Relaxed structures from a DFT study of one NO molecule in amorphous SiO2

They can include metastable forms, forms that only their symmetry keeps from distorting, and reference structures, such as a clean host or a free molecule. Many lattices were held, and may come from another functional. Learned potentials proposed many of the starting structures, and made any amorphous part.

A cell of the film with one added NO (1 N, 73 O and 36 Si atoms, net moment 1 μB), relaxed in r2SCAN+rVV10:
110
Lattice="11.5768 0.2785 -0.1733 0.2785 11.6497 -0.3982 -0.1733 -0.3982 12.0152" pbc="T T T"
O 2.835 7.262 -0.083
O 5.131 8.741 -0.089
Si 1.228 6.974 0.012
Si 5.298 3.14 0.081
O 0.29 8.307 0.122
Si 11.186 0.363 0.222
Si 0.335 3.044 0.575
Si 3.809 8.291 0.732
O 11.587 1.796 0.836
O 4.299 4.183 0.843
O 2.888 9.641 0.782
O 10.874 10.89 0.819
O 9.378 8.589 0.969
Si 10.862 9.288 1.023
O 1.833 3.348 1.077
O 10.865 4.315 1.099
O 5.787 2.055 1.206
O 1.036 6.261 1.433
Si 3.133 3.775 1.91
O 7.095 7.461 1.975
O 9.4 6.19 2.085
Si 8.699 7.639 2.123
O 4.39 7.671 2.122
Si 10.433 5.021 2.473
O 11.304 9.135 2.58
Si 5.15 1.796 2.7
O 3.7 2.524 2.764
O 2.76 4.981 2.923
Si 1.47 5.963 2.949
Si 5.819 7.867 2.91
O 4.891 0.252 3.122
O 5.974 9.446 3.187
O 9.74 3.901 3.366
O 0.128 5.261 3.53
O 9.016 8.325 3.573
O 6.174 2.53 3.712
O 1.821 7.296 3.775
Si 10.36 9.169 3.909
Si 5.471 10.797 3.883
O 5.884 7 4.28
O 9.911 10.657 4.325
O 9.435 1.646 4.541
Si 9.469 3.25 4.788
O 6.662 11.419 4.759
O 4.28 10.404 4.902
O 11.265 8.456 5.037
Si 6.459 3.273 5.112
O 7.992 3.756 5.222
Si 1.282 7.889 5.186
O 5.507 4.563 5.282
Si 9.564 0.383 5.539
O 2.05 9.261 5.516
Si 5.649 6.143 5.638
O 10.56 3.683 5.928
Si 3.227 10.187 6.107
O 6.231 2.185 6.291
O 1.58 6.733 6.267
O 4.259 6.675 6.274
O 10.906 0.588 6.411
Si 6.714 0.651 6.454
O 8.318 0.454 6.596
O 6.855 6.279 6.725
O 2.416 0.009 6.892
Si 2.901 6.335 7.095
O 2.851 4.773 7.417
Si 10.285 3.934 7.527
O 9.085 4.986 7.526
O 3.781 9.5 7.481
O 5.911 0.126 7.752
Si 10.88 1.128 7.938
O 3.222 2.306 7.936
Si 7.867 5.924 7.949
O 9.937 2.448 8.118
Si 2.347 0.974 8.173
N 0.32 8.72 8.171
O 7.156 9.569 8.384
O 10.603 11.531 8.396
O 0.8 1.309 8.492
O 11.478 4.528 8.457
O 2.842 7.211 8.453
O 8.512 7.316 8.482
Si 3.283 3.774 8.603
Si 6.726 11.093 8.707
Si 3.598 8.593 8.822
O 0.08 7.989 9.045
O 4.742 4.175 9.147
O 7.153 5.091 9.143
O 5.067 8.143 9.309
Si 8.104 8.628 9.314
O 2.94 0.241 9.47
Si 9.508 11.216 9.535
O 7.782 0.211 9.614
O 9.346 9.596 9.737
O 2.231 3.88 9.821
O 5.604 11.171 9.858
Si 0.663 4.172 10.066
Si 5.922 4.713 10.108
O 2.815 9.28 10.065
O 7.281 8.138 10.631
Si 4.002 0.356 10.665
Si 5.736 7.665 10.698
O 0.554 5.602 10.842
O 5.541 6.074 10.887
O 4.326 1.898 10.964
O 0.078 2.967 10.996
O 9.792 0.283 11.243
O 6.231 3.597 11.265
O 1.018 10.704 11.291
Si 2.513 10.122 11.429
O 3.589 11.331 11.557

A cell of the film with one added NO (1 N, 73 O and 36 Si atoms, net moment 1 μB), relaxed in r2SCAN+rVV10:
110
Lattice="11.5768 0.2785 -0.1733 0.2785 11.6497 -0.3982 -0.1733 -0.3982 12.0152" pbc="T T T"
O 3.762 11.726 -0.448
O 2.833 7.256 -0.081
O 5.132 8.731 -0.089
Si 1.224 6.975 0.01
Si 5.3 3.133 0.085
O 0.29 8.309 0.127
Si 11.192 0.358 0.221
Si 0.336 3.044 0.571
Si 3.81 8.283 0.734
O 11.593 1.795 0.829
O 4.304 4.181 0.845
O 2.891 9.635 0.787
O 10.881 10.892 0.827
O 9.378 8.597 0.975
Si 10.864 9.291 1.03
O 1.834 3.351 1.072
O 10.864 4.309 1.1
O 5.784 2.048 1.211
O 1.03 6.26 1.431
Si 3.133 3.777 1.909
O 7.097 7.465 1.979
O 9.403 6.194 2.078
Si 8.701 7.642 2.126
O 4.391 7.664 2.123
Si 10.432 5.023 2.471
O 11.306 9.135 2.587
Si 5.145 1.794 2.705
O 3.697 2.526 2.766
O 2.758 4.985 2.919
Si 1.467 5.966 2.947
Si 5.819 7.865 2.913
O 4.882 0.251 3.13
O 5.966 9.444 3.192
O 9.728 3.908 3.365
O 0.126 5.26 3.529
O 9.019 8.322 3.579
O 6.171 2.527 3.714
O 1.813 7.302 3.772
Si 10.361 9.169 3.916
Si 5.465 10.795 3.889
O 5.883 6.998 4.282
O 9.909 10.658 4.327
O 9.432 1.648 4.536
Si 9.465 3.253 4.786
O 6.657 11.415 4.765
O 4.274 10.403 4.909
O 11.266 8.461 5.048
Si 6.455 3.271 5.115
O 7.988 3.753 5.227
Si 1.28 7.878 5.193
O 5.502 4.561 5.281
Si 9.562 0.387 5.536
O 2.059 9.239 5.547
Si 5.645 6.14 5.64
O 10.561 3.688 5.921
Si 3.231 10.181 6.12
O 6.224 2.184 6.293
O 1.578 6.702 6.252
O 4.257 6.676 6.278
O 10.905 0.595 6.407
Si 6.711 0.652 6.456
O 8.316 0.459 6.593
O 6.85 6.272 6.726
O 2.41 0 6.905
Si 2.897 6.33 7.093
O 2.861 4.771 7.428
Si 10.289 3.942 7.519
O 9.091 4.995 7.519
O 3.8 9.506 7.495
O 5.913 0.127 7.758
Si 10.872 1.137 7.933
O 3.22 2.302 7.944
Si 7.864 5.917 7.948
O 9.933 2.459 8.11
O 0.421 8.887 8.134
Si 2.34 0.972 8.181
O 2.823 7.225 8.439
O 7.15 9.567 8.387
O 10.583 11.546 8.386
O 0.793 1.313 8.492
O 11.484 4.53 8.451
O 8.499 7.31 8.485
Si 3.286 3.769 8.613
N 11.63 8.325 8.682
Si 6.719 11.089 8.712
Si 3.607 8.587 8.826
O 7.158 5.074 9.14
O 4.745 4.166 9.16
O 5.07 8.11 9.309
Si 8.102 8.626 9.313
O 2.924 0.242 9.484
Si 9.507 11.213 9.532
O 7.773 0.2 9.634
O 9.361 9.586 9.715
O 2.231 3.881 9.828
O 5.59 11.162 9.857
Si 0.662 4.176 10.063
Si 5.932 4.7 10.114
O 2.831 9.274 10.072
O 7.284 8.146 10.636
Si 3.995 0.353 10.671
Si 5.744 7.654 10.704
O 0.551 5.606 10.838
O 5.565 6.062 10.9
O 4.326 1.894 10.968
O 0.074 2.972 10.994
O 9.797 0.269 11.243
O 6.239 3.584 11.27
O 1.022 10.695 11.292
Si 2.517 10.116 11.434

A cell of the film with one added NO (1 N, 73 O and 36 Si atoms, net moment 1 μB), relaxed in r2SCAN+rVV10:
110
Lattice="11.5768 0.2785 -0.1733 0.2785 11.6497 -0.3982 -0.1733 -0.3982 12.0152" pbc="T T T"
O 2.825 7.354 -0.056
O 5.125 8.827 -0.052
O 3.505 0.156 -0.016
Si 1.218 7.063 0.038
Si 5.288 3.211 0.131
O 0.276 8.395 0.142
Si 11.169 0.443 0.25
Si 0.303 3.128 0.616
Si 3.804 8.372 0.77
O 2.889 9.726 0.831
O 10.843 10.97 0.838
O 11.524 1.886 0.873
O 4.274 4.252 0.875
O 9.362 8.665 1.001
Si 10.844 9.369 1.047
O 1.807 3.408 1.117
O 10.856 4.42 1.139
O 5.768 2.129 1.261
O 1.03 6.352 1.46
Si 3.107 3.854 1.945
O 7.081 7.542 2.027
O 9.376 6.271 2.13
O 4.379 7.746 2.159
Si 8.684 7.723 2.164
Si 10.425 5.118 2.516
O 11.296 9.214 2.601
Si 5.12 1.871 2.75
O 3.674 2.606 2.804
O 2.737 5.068 2.952
Si 1.46 6.067 2.98
Si 5.802 7.944 2.958
O 4.848 0.326 3.164
O 5.96 9.524 3.231
O 9.75 3.985 3.404
O 0.113 5.379 3.568
O 9.013 8.412 3.611
O 6.137 2.6 3.769
O 1.814 7.408 3.797
Si 10.358 9.262 3.933
Si 5.452 10.875 3.923
N 1.074 0.43 4.108
O 1.173 1.589 4.17
O 5.852 7.078 4.33
O 9.899 10.751 4.331
O 9.387 1.737 4.572
Si 9.445 3.341 4.82
O 6.641 11.518 4.787
O 4.271 10.467 4.948
O 11.264 8.573 5.076
Si 6.44 3.359 5.156
O 7.967 3.868 5.226
Si 1.272 7.964 5.226
O 5.471 4.638 5.332
Si 9.548 0.468 5.555
O 2.055 9.309 5.63
Si 5.613 6.218 5.689
O 10.534 3.754 5.969
Si 3.235 10.264 6.166
O 6.255 2.275 6.346
O 1.548 6.756 6.256
O 4.229 6.759 6.334
O 10.903 0.683 6.41
Si 6.712 0.731 6.489
O 8.314 0.511 6.626
O 6.823 6.344 6.773
O 2.421 0.09 6.935
Si 2.853 6.425 7.133
O 2.831 4.875 7.503
O 3.812 9.611 7.548
Si 10.26 3.991 7.569
O 9.039 5.019 7.57
O 5.909 0.193 7.781
Si 10.878 1.188 7.951
O 3.212 2.397 7.979
Si 7.837 5.976 7.99
Si 2.346 1.059 8.216
O 9.928 2.5 8.154
O 2.739 7.363 8.448
O 7.136 9.615 8.407
O 10.614 11.563 8.374
O 0.792 1.377 8.519
O 11.448 4.599 8.497
O 8.502 7.361 8.512
Si 3.264 3.857 8.668
Si 6.725 11.146 8.728
Si 3.578 8.68 8.865
O 4.716 4.255 9.229
O 7.125 5.163 9.196
O 5.025 8.159 9.35
Si 8.096 8.68 9.332
O 2.936 0.33 9.516
Si 9.53 11.246 9.523
O 7.798 0.241 9.622
O 9.365 9.627 9.725
O 2.2 3.938 9.878
O 5.607 11.237 9.883
Si 0.634 4.253 10.105
O 2.806 9.374 10.11
Si 5.909 4.786 10.178
Si 4.012 0.428 10.7
Si 5.724 7.731 10.742
O 7.266 8.212 10.652
O 0.542 5.697 10.863
O 4.34 1.968 11
O 0.041 3.057 11.04
O 5.544 6.144 10.97
O 9.812 0.33 11.223
O 6.229 3.67 11.329
O 1.035 10.811 11.364
Si 2.52 10.212 11.482

A cell of the film with one added NO (1 N, 73 O and 36 Si atoms, net moment 1 μB), relaxed in r2SCAN+rVV10:
110
Lattice="11.4081 0.2231 0.1478 0.2229 12.0445 -0.0939 0.1478 -0.094 12.0392" pbc="T T T"
O 3.114 10.214 0.067
Si 1.764 9.324 0.178
O 10.667 7.314 0.345
Si 6.134 0.239 0.4
O 7.462 11.132 0.412
O 2.203 7.836 0.583
O 2.992 0.725 0.712
Si 7.955 9.625 0.705
O 9.572 9.746 0.659
O 8.221 3.863 0.775
Si 1.986 6.349 1.166
O 0.743 9.839 1.32
O 10.712 1.435 1.454
O 5.389 0.446 1.814
Si 10.574 6.993 1.929
Si 10.609 9.875 1.916
Si 3.812 0.733 2.107
Si 8.239 4.77 2.116
O 0.633 6.144 2.067
O 6.745 5.4 2.246
O 3.146 5.912 2.18
O 9.362 5.949 2.162
O 7.615 9.137 2.214
O 10.439 8.432 2.692
O 10.292 11.211 2.775
Si 10.143 0.796 2.851
O 8.586 1.27 3.048
O 3.795 2.092 2.99
O 3.613 11.525 2.962
O 5.734 7.642 3.219
O 8.542 3.823 3.389
Si 6.056 6.081 3.54
Si 6.698 8.913 3.527
O 5.885 10.271 3.726
Si 3.17 5.832 3.786
Si 7.885 2.449 3.931
O 6.27 2.61 3.871
O 11.13 1.338 4.026
O 4.703 5.407 4.084
Si 4.662 11.193 4.174
Si 4.793 2.1 4.306
O 2.761 7.297 4.376
O 2.259 4.689 4.485
O 4.983 0.57 4.825
O 7.113 5.958 4.754
O 7.488 8.534 4.913
O 0.318 7.204 5.319
O 3.846 10.418 5.299
Si 0.407 1.157 5.36
O 4.01 2.932 5.446
O 8.269 2.157 5.461
O 1.544 11.884 5.473
O 1.356 2.469 5.565
Si 1.827 7.72 5.63
Si 2.532 3.59 5.658
Si 7.629 7.126 5.742
O 1.673 9.296 5.921
O 9.181 6.806 6
Si 2.458 10.689 6.061
O 9.998 3.878 6.51
O 10.563 1.362 6.57
Si 9.312 2.405 6.644
Si 10.612 7.193 6.598
O 2.434 7.038 6.957
O 2.575 4.386 7.085
O 6.76 7.053 7.113
O 11.172 5.972 7.528
O 10.414 8.554 7.465
O 2.938 11.081 7.556
Si 2.938 5.793 7.843
Si 10.519 4.553 7.895
O 8.44 2.444 8.029
O 6.727 4.581 8.143
O 4.53 5.961 8.061
O 6.051 10.439 8.167
Si 6.116 6.089 8.265
O 1.802 1.394 8.508
O 11.453 3.487 8.654
Si 7.947 3.782 8.843
O 9.216 4.806 8.829
Si 2.245 11.878 8.757
N 5.508 9.731 8.915
Si 9.935 8.649 8.997
O 0.796 11.219 8.963
O 8.381 8.269 9.185
O 2.213 5.921 9.289
Si 1.054 2.456 9.47
O 10.16 10.084 9.667
O 6.454 6.691 9.761
O 10.822 7.579 9.813
O 2.118 3.493 10.083
O 3.091 11.817 10.112
O 7.524 3.408 10.343
Si 11.498 10.673 10.331
Si 7.726 7.446 10.427
Si 1.652 4.983 10.475
O 0.419 1.757 10.79
O 11.417 5.274 10.753
O 1.11 9.347 10.803
O 8.816 6.352 10.988
Si 10.434 6.547 10.975
O 5.367 11.652 11.308
O 9.334 1.808 11.372
Si 3.764 11.546 11.524
O 11.099 11.704 11.491
Si 8.014 2.664 11.684
O 7.468 8.489 11.657
Si 10.742 1.232 11.874
O 2.241 5.295 11.926
O 6.872 1.594 12.067

A cell of the film with one added NO (1 N, 73 O and 36 Si atoms, net moment 1 μB), relaxed in r2SCAN+rVV10:
110
Lattice="11.4081 0.2231 0.1478 0.2229 12.0445 -0.0939 0.1478 -0.094 12.0392" pbc="T T T"
O 3.122 10.215 0.067
Si 1.768 9.329 0.178
O 10.669 7.317 0.347
Si 6.14 0.242 0.401
O 7.467 11.135 0.415
O 2.204 7.841 0.584
O 2.996 0.725 0.711
Si 7.959 9.628 0.71
O 9.576 9.748 0.661
O 8.226 3.869 0.778
Si 1.989 6.353 1.167
O 0.747 9.846 1.319
O 10.716 1.44 1.456
O 5.393 0.45 1.814
Si 10.578 6.997 1.932
Si 10.614 9.88 1.917
Si 3.816 0.734 2.106
Si 8.242 4.776 2.12
O 0.637 6.147 2.068
O 6.748 5.405 2.249
O 3.15 5.917 2.18
O 9.365 5.955 2.167
O 7.62 9.141 2.219
O 10.446 8.437 2.693
O 10.296 11.216 2.775
Si 10.145 0.801 2.852
O 8.588 1.275 3.049
O 3.796 2.094 2.99
O 3.618 11.526 2.962
O 5.738 7.647 3.222
O 8.544 3.827 3.392
Si 6.059 6.086 3.543
Si 6.703 8.916 3.531
O 5.891 10.274 3.732
Si 3.172 5.836 3.786
Si 7.886 2.453 3.933
O 6.271 2.614 3.871
O 11.13 1.345 4.028
O 4.705 5.412 4.085
Si 4.666 11.196 4.176
Si 4.794 2.104 4.306
O 2.762 7.301 4.376
O 2.26 4.693 4.483
O 4.984 0.575 4.826
O 7.115 5.961 4.758
O 7.494 8.536 4.915
O 0.32 7.206 5.322
O 3.847 10.424 5.301
Si 0.407 1.163 5.362
O 4.011 2.937 5.445
O 8.27 2.161 5.463
O 1.545 11.89 5.471
O 1.356 2.476 5.567
Si 1.828 7.724 5.63
Si 2.533 3.595 5.659
Si 7.633 7.128 5.745
O 1.673 9.301 5.917
O 9.184 6.805 6.002
Si 2.457 10.694 6.059
O 10 3.881 6.513
O 10.564 1.366 6.572
Si 9.312 2.409 6.646
Si 10.614 7.194 6.601
O 2.437 7.046 6.958
O 2.578 4.393 7.084
O 6.766 7.054 7.117
O 11.175 5.974 7.532
O 10.413 8.555 7.468
O 2.934 11.082 7.556
Si 2.941 5.799 7.844
Si 10.522 4.555 7.898
O 8.44 2.448 8.031
O 4.532 5.966 8.063
N 5.909 10.228 8.096
O 6.728 4.586 8.15
Si 6.118 6.095 8.269
O 1.812 1.4 8.511
O 11.456 3.488 8.657
Si 7.949 3.786 8.847
O 9.219 4.809 8.832
O 5.322 9.494 8.787
Si 2.248 11.883 8.758
Si 9.936 8.653 9.001
O 0.796 11.232 8.967
O 8.381 8.278 9.193
O 2.215 5.928 9.289
Si 1.06 2.46 9.472
O 10.164 10.088 9.668
O 6.456 6.7 9.764
O 10.823 7.583 9.816
O 2.123 3.499 10.083
O 3.1 11.81 10.108
O 7.527 3.412 10.347
Si 11.501 10.68 10.333
Si 7.73 7.448 10.433
Si 1.656 4.989 10.476
O 0.428 1.759 10.794
O 11.421 5.278 10.755
O 1.117 9.355 10.802
O 8.819 6.352 10.99
Si 10.437 6.55 10.978
O 5.374 11.656 11.308
O 9.341 1.818 11.373
Si 3.771 11.547 11.523
O 11.099 11.709 11.494
Si 8.02 2.67 11.687
O 7.47 8.491 11.664
Si 10.747 1.238 11.876
O 2.245 5.3 11.926
O 6.88 1.596 12.072

A cell of the film with one added NO (1 N, 73 O and 36 Si atoms, net moment 1 μB), relaxed in r2SCAN+rVV10:
110
Lattice="11.4081 0.2231 0.1478 0.2229 12.0445 -0.0939 0.1478 -0.094 12.0392" pbc="T T T"
O 3.118 10.215 0.082
Si 1.769 9.321 0.193
Si 6.136 0.234 0.411
O 10.663 7.309 0.354
O 7.461 11.125 0.43
O 2.209 7.835 0.601
O 2.993 0.728 0.717
Si 7.959 9.62 0.719
O 9.575 9.745 0.67
O 8.229 3.854 0.79
Si 1.989 6.345 1.179
O 0.746 9.837 1.332
O 10.716 1.428 1.465
O 5.388 0.449 1.822
Si 10.575 6.988 1.939
Si 10.612 9.871 1.927
Si 3.811 0.735 2.113
Si 8.243 4.764 2.129
O 0.635 6.14 2.076
O 3.147 5.902 2.192
O 9.364 5.944 2.175
O 7.621 9.128 2.227
O 6.748 5.392 2.255
O 10.443 8.427 2.702
O 10.295 11.206 2.788
Si 10.147 0.791 2.863
O 3.794 2.095 2.999
O 3.61 11.528 2.967
O 8.59 1.267 3.06
O 5.735 7.635 3.226
O 8.544 3.818 3.404
Si 6.059 6.076 3.548
Si 6.697 8.907 3.535
O 5.882 10.266 3.723
Si 3.174 5.822 3.799
Si 7.887 2.444 3.943
O 6.272 2.606 3.879
O 11.133 1.333 4.039
O 4.707 5.398 4.094
Si 4.661 11.188 4.175
Si 4.794 2.098 4.312
O 2.765 7.287 4.388
O 2.265 4.679 4.499
O 4.984 0.566 4.83
O 7.118 5.955 4.761
O 7.483 8.533 4.924
O 0.322 7.198 5.327
O 3.843 10.415 5.298
Si 0.408 1.148 5.374
O 8.264 2.149 5.475
O 4.015 2.922 5.461
O 1.542 11.874 5.488
O 1.359 2.459 5.579
Si 1.831 7.712 5.641
Si 2.535 3.579 5.673
Si 7.63 7.123 5.75
O 1.68 9.287 5.937
O 9.183 6.805 6.006
Si 2.463 10.681 6.073
O 9.997 3.867 6.521
O 10.561 1.353 6.582
Si 10.615 7.186 6.605
Si 9.31 2.396 6.657
O 2.433 7.026 6.968
O 2.579 4.375 7.1
O 6.763 7.043 7.121
O 11.172 5.963 7.534
O 10.42 8.547 7.475
O 2.949 11.076 7.565
N 5.848 0.234 7.701
Si 10.521 4.545 7.904
Si 2.94 5.783 7.855
O 8.439 2.437 8.042
O 4.531 5.954 8.072
O 5.29 1.118 8.217
O 6.729 4.579 8.164
Si 6.117 6.086 8.275
O 1.808 1.391 8.518
O 11.457 3.481 8.664
O 9.22 4.798 8.84
Si 2.256 11.875 8.763
Si 7.949 3.775 8.857
Si 9.942 8.643 9.008
O 0.807 11.215 8.973
O 8.387 8.268 9.197
O 2.214 5.915 9.3
Si 1.059 2.451 9.481
O 10.172 10.076 9.677
O 6.449 6.71 9.766
O 10.826 7.57 9.822
O 2.122 3.487 10.096
O 3.1 11.805 10.119
Si 11.509 10.668 10.34
O 7.53 3.403 10.358
Si 7.731 7.444 10.437
Si 1.654 4.978 10.487
O 0.424 1.751 10.801
O 11.419 5.266 10.767
O 1.12 9.341 10.815
O 8.816 6.343 10.992
Si 10.435 6.539 10.985
O 5.37 11.65 11.318
O 9.339 1.801 11.384
Si 3.767 11.546 11.535
O 11.108 11.698 11.501
Si 8.021 2.657 11.697
O 7.475 8.483 11.671
Si 10.748 1.225 11.885
O 2.244 5.295 11.936
O 6.878 1.586 12.077

A cell of the film with one added NO (1 N, 73 O and 36 Si atoms, net moment 1 μB), relaxed in r2SCAN+rVV10:
110
Lattice="11.4081 0.2231 0.1478 0.2229 12.0445 -0.0939 0.1478 -0.094 12.0392" pbc="T T T"
O 3.117 10.213 0.081
Si 1.768 9.318 0.187
O 10.662 7.311 0.349
Si 6.13 0.235 0.406
O 7.455 11.126 0.418
O 2.21 7.832 0.594
O 2.986 0.726 0.722
Si 7.956 9.622 0.712
O 9.572 9.749 0.664
O 8.233 3.849 0.786
Si 1.988 6.344 1.174
O 0.744 9.831 1.325
O 10.719 1.426 1.462
O 5.384 0.441 1.819
Si 10.573 6.988 1.933
Si 10.61 9.87 1.921
Si 3.808 0.732 2.115
Si 8.244 4.761 2.124
O 0.633 6.141 2.071
O 6.748 5.388 2.248
O 3.146 5.901 2.189
O 9.363 5.943 2.168
O 7.62 9.133 2.221
O 10.437 8.427 2.696
O 10.296 11.205 2.784
Si 10.15 0.789 2.86
O 3.796 2.092 2.999
O 3.608 11.526 2.972
O 8.594 1.265 3.059
O 5.738 7.634 3.216
O 8.546 3.818 3.4
Si 6.06 6.073 3.54
Si 6.697 8.906 3.529
O 5.882 10.264 3.723
Si 3.174 5.823 3.795
Si 7.889 2.443 3.94
O 6.275 2.604 3.875
O 11.139 1.328 4.036
O 4.708 5.399 4.088
Si 4.663 11.187 4.177
Si 4.797 2.095 4.312
O 2.766 7.288 4.383
O 2.267 4.679 4.497
O 4.987 0.565 4.83
O 7.118 5.952 4.753
O 7.484 8.528 4.917
O 0.323 7.203 5.324
O 3.849 10.413 5.302
Si 0.412 1.147 5.371
O 8.266 2.148 5.472
O 4.019 2.922 5.459
O 1.547 11.874 5.49
O 1.363 2.458 5.574
Si 1.833 7.713 5.638
Si 2.538 3.579 5.67
Si 7.632 7.118 5.742
O 1.684 9.287 5.938
O 9.185 6.803 5.996
Si 2.468 10.681 6.075
O 9.998 3.87 6.515
O 10.565 1.355 6.577
Si 10.614 7.189 6.6
Si 9.313 2.397 6.652
O 2.435 7.024 6.963
O 2.58 4.373 7.098
O 6.768 7.038 7.115
O 11.171 5.967 7.53
O 10.413 8.55 7.469
O 2.955 11.077 7.566
O 5.914 0.278 7.95
Si 10.519 4.549 7.898
Si 2.942 5.782 7.852
O 8.442 2.437 8.037
O 4.533 5.955 8.066
O 6.726 4.574 8.161
Si 6.118 6.083 8.27
N 5.257 1.131 8.394
O 1.798 1.391 8.513
O 11.454 3.485 8.658
O 9.216 4.801 8.831
Si 2.253 11.877 8.76
Si 7.948 3.773 8.853
Si 9.938 8.646 9.003
O 0.806 11.21 8.962
O 8.383 8.273 9.194
O 2.217 5.915 9.297
Si 1.053 2.453 9.476
O 10.17 10.079 9.673
O 6.449 6.709 9.76
O 10.824 7.572 9.816
O 2.118 3.487 10.091
O 3.085 11.809 10.124
Si 11.512 10.666 10.333
O 7.537 3.401 10.355
Si 7.73 7.445 10.432
Si 1.654 4.978 10.483
O 0.413 1.759 10.796
O 11.419 5.27 10.76
O 1.122 9.338 10.807
O 8.815 6.345 10.986
Si 10.434 6.542 10.979
O 5.361 11.658 11.31
O 9.33 1.782 11.387
Si 3.759 11.548 11.536
O 11.12 11.696 11.497
Si 8.019 2.652 11.695
O 7.472 8.482 11.668
Si 10.747 1.222 11.882
O 2.242 5.292 11.933
O 6.867 1.59 12.076

A cell of the film with one added NO (1 N, 73 O and 36 Si atoms, net moment 1 μB), relaxed in r2SCAN+rVV10:
110
Lattice="11.4081 0.2231 0.1478 0.2229 12.0445 -0.0939 0.1478 -0.094 12.0392" pbc="T T T"
O 3.113 10.224 0.078
Si 1.757 9.344 0.192
O 4.686 3.624 0.296
Si 6.152 0.234 0.414
O 10.659 7.305 0.355
O 7.439 11.099 0.474
O 2.184 7.856 0.611
O 2.994 0.738 0.702
Si 7.95 9.597 0.734
O 9.566 9.736 0.668
O 8.198 3.875 0.787
Si 1.967 6.363 1.179
O 0.733 9.869 1.327
O 10.714 1.432 1.459
O 5.401 0.521 1.81
Si 10.563 6.997 1.941
Si 10.602 9.883 1.924
Si 3.816 0.759 2.097
Si 8.221 4.783 2.128
O 0.621 6.144 2.083
O 3.132 5.901 2.179
O 9.346 5.96 2.177
O 7.627 9.091 2.24
O 6.731 5.418 2.257
O 10.446 8.439 2.7
O 10.272 11.216 2.782
Si 10.133 0.801 2.854
O 3.638 11.527 2.93
O 8.578 1.285 3.047
O 3.771 2.101 3.007
O 5.712 7.648 3.256
O 8.524 3.834 3.398
Si 6.698 8.905 3.55
Si 6.039 6.084 3.557
O 5.903 10.279 3.729
Si 3.154 5.821 3.788
Si 7.873 2.457 3.937
O 6.257 2.616 3.883
O 11.118 1.341 4.032
O 4.686 5.398 4.088
Si 4.665 11.193 4.159
Si 4.779 2.102 4.316
O 2.742 7.287 4.37
O 2.245 4.678 4.489
O 4.972 0.57 4.826
O 7.095 5.951 4.771
O 7.489 8.525 4.933
O 0.31 7.186 5.332
O 3.829 10.413 5.266
Si 0.396 1.15 5.366
O 8.264 2.16 5.465
O 3.999 2.928 5.462
O 1.535 11.878 5.467
O 1.344 2.463 5.58
Si 1.817 7.713 5.63
Si 2.519 3.584 5.668
Si 7.626 7.113 5.756
O 1.665 9.289 5.918
O 9.176 6.777 6.01
Si 2.454 10.682 6.049
O 10.006 3.86 6.531
O 10.552 1.345 6.576
Si 10.606 7.168 6.611
Si 9.305 2.394 6.652
O 2.437 7.036 6.954
O 2.561 4.386 7.093
O 6.761 7.047 7.127
O 11.172 5.954 7.547
O 10.402 8.533 7.471
O 2.94 11.074 7.543
Si 2.934 5.793 7.846
Si 10.528 4.53 7.918
O 8.426 2.434 8.034
O 4.526 5.953 8.065
O 6.726 4.581 8.159
Si 6.11 6.087 8.276
O 1.851 1.401 8.516
O 11.46 3.461 8.679
O 9.222 4.784 8.847
Si 2.27 11.877 8.753
Si 7.943 3.773 8.852
Si 9.933 8.649 9.004
O 0.812 11.245 8.976
O 8.378 8.28 9.208
O 2.207 5.937 9.289
Si 1.09 2.449 9.484
O 10.173 10.093 9.645
O 6.443 6.711 9.763
O 10.82 7.586 9.828
O 2.133 3.511 10.089
O 3.132 11.789 10.097
Si 11.496 10.691 10.329
O 7.509 3.405 10.352
Si 7.723 7.443 10.439
Si 1.649 4.997 10.474
O 11.414 5.274 10.749
O 0.5 1.726 10.814
O 1.105 9.368 10.815
O 8.812 6.342 10.986
Si 10.429 6.544 10.981
O 9.415 1.912 11.346
O 5.381 11.65 11.329
Si 3.776 11.55 11.528
O 11.058 11.717 11.48
N 4.936 4.454 11.631
Si 8.048 2.675 11.683
O 7.462 8.469 11.682
Si 10.774 1.248 11.876
O 2.221 5.322 11.929
O 6.966 1.541 12.046
